Relaxed structures: Im-3m Ta(111) on P-6m2 InSe(0001)

3 cells of Ta(111) on 4 of InSe(0001), with [11-2] along [11-20]; the film is strained by −0.2% and −0.2% in the plane and +0.3% along its normal. The learned potential PET-MAD placed the film on the substrate, for up to three pairs of terminations. DFT then relaxed up to 6 Å on each side of the interface, with the rest of the substrate held and the rest of the film rigid, and the same atoms of each slab alone.

The interface (In32Se32Ta39), relaxed in r2SCAN+rVV10:
103
Lattice="8.0519 0 0 -4.026 6.9732 0 0 0 57.6" pbc="T T F"
Se 0.005 0.007 7.295
Se 4.031 0.007 7.295
Se -2.008 3.493 7.295
Se 2.018 3.493 7.295
In 0.005 2.331 8.567
In 4.031 2.331 8.567
In -2.008 5.817 8.567
In 2.018 5.817 8.567
In 0 2.324 11.356
In 4.026 2.324 11.356
In -2.013 5.811 11.356
In 2.013 5.811 11.356
Se 0 0 12.624
Se 4.026 0 12.624
Se -2.013 3.487 12.624
Se 2.013 3.487 12.624
Se 2.013 1.162 15.746
Se 6.039 1.162 15.746
Se 0 4.649 15.746
Se 4.026 4.649 15.746
In 0 0 17.014
In 4.026 0 17.014
In -2.013 3.487 17.014
In 2.013 3.487 17.014
In 0 0 19.801
In 4.026 0 19.801
In -2.013 3.487 19.801
In 2.013 3.487 19.801
Se 2.013 1.162 21.069
Se 6.039 1.162 21.069
Se 0 4.649 21.069
Se 4.026 4.649 21.069
Se 0 0 24.191
Se 4.026 0 24.191
Se -2.013 3.487 24.191
Se 2.013 3.487 24.191
In 0 2.324 25.459
In 4.026 2.324 25.459
In -2.013 5.811 25.459
In 2.013 5.811 25.459
In 0 2.324 28.247
In 4.026 2.324 28.247
In -2.013 5.811 28.247
In 2.013 5.811 28.247
Se 0 0 29.514
Se 4.026 0 29.514
Se -2.013 3.487 29.514
Se 2.013 3.487 29.514
Se 2.013 1.162 32.636
Se 6.039 1.162 32.636
Se 0 4.649 32.636
Se 4.026 4.649 32.636
In 2.022 3.504 33.763
In -0.01 0.019 34.015
In 3.994 0.035 33.984
In -1.991 3.495 33.99
In 5.237 1.797 36.306
In 1.4 2.797 36.329
In -1.404 5.626 36.294
In 3.808 6.963 37.093
Se 3.901 3.918 37.695
Se 1.11 5.506 37.69
Se 2.833 0.838 38.591
Se -1.004 3.043 38.596
Ta 5.677 0.771 39.109
Ta 1.667 3.232 39.098
Ta -2.451 5.474 39.121
Ta 0.297 0.857 39.98
Ta 4.35 3.148 40.133
Ta 0.261 5.507 40.142
Ta 2.999 5.526 40.961
Ta 2.99 0.873 41.136
Ta -1.028 3.19 41.141
Ta 5.678 0.86 41.956
Ta 1.652 3.197 41.962
Ta -2.386 5.517 41.955
Ta 0.301 0.862 42.903
Ta 4.319 3.184 42.962
Ta 0.303 5.5 42.965
Ta 2.966 0.843 43.931
Ta -1.045 3.161 43.931
Ta 2.992 5.519 43.9
Ta 5.649 0.826 44.846
Ta 1.623 3.151 44.846
Ta -2.403 5.475 44.846
Ta 0.28 0.827 45.801
Ta 4.306 3.151 45.801
Ta 0.28 5.476 45.801
Ta 2.964 0.827 46.766
Ta -1.062 3.151 46.766
Ta 2.964 5.476 46.766
Ta 5.649 0.829 47.669
Ta 1.623 3.153 47.669
Ta -2.403 5.477 47.669
Ta 0.282 0.827 48.78
Ta 4.308 3.152 48.78
Ta 0.282 5.476 48.78
Ta 2.964 0.827 49.524
Ta -1.062 3.152 49.524
Ta 2.964 5.476 49.524
Ta 5.645 0.831 50.273
Ta 1.619 3.155 50.273
Ta -2.407 5.48 50.273

The strained slab of Im-3m Ta(111) alone (Ta39), relaxed in r2SCAN+rVV10:
39
Lattice="8.0519 0 0 -4.026 6.9732 0 0 0 24" pbc="T T F"
Ta 5.639 0.82 6.598
Ta 1.613 3.145 6.598
Ta -2.413 5.469 6.598
Ta 0.265 0.809 7.329
Ta 4.291 3.134 7.329
Ta 0.265 5.458 7.329
Ta 2.94 0.795 8.099
Ta -1.086 3.119 8.099
Ta 2.94 5.444 8.099
Ta 5.635 0.815 9.196
Ta 1.609 3.14 9.196
Ta -2.416 5.464 9.196
Ta 0.269 0.818 10.106
Ta 4.295 3.142 10.106
Ta 0.269 5.467 10.106
Ta 2.961 0.833 11.031
Ta -1.065 3.158 11.031
Ta 2.961 5.482 11.031
Ta 5.648 0.837 11.994
Ta 1.622 3.162 11.994
Ta -2.404 5.486 11.994
Ta 0.28 0.838 12.949
Ta 4.306 3.162 12.949
Ta 0.279 5.487 12.949
Ta 2.963 0.838 13.914
Ta -1.062 3.162 13.914
Ta 2.963 5.487 13.914
Ta 5.648 0.84 14.817
Ta 1.622 3.164 14.817
Ta -2.404 5.489 14.817
Ta 0.281 0.839 15.928
Ta 4.307 3.163 15.928
Ta 0.281 5.487 15.928
Ta 2.963 0.838 16.672
Ta -1.063 3.163 16.672
Ta 2.963 5.487 16.672
Ta 5.644 0.842 17.421
Ta 1.618 3.167 17.421
Ta -2.408 5.491 17.421
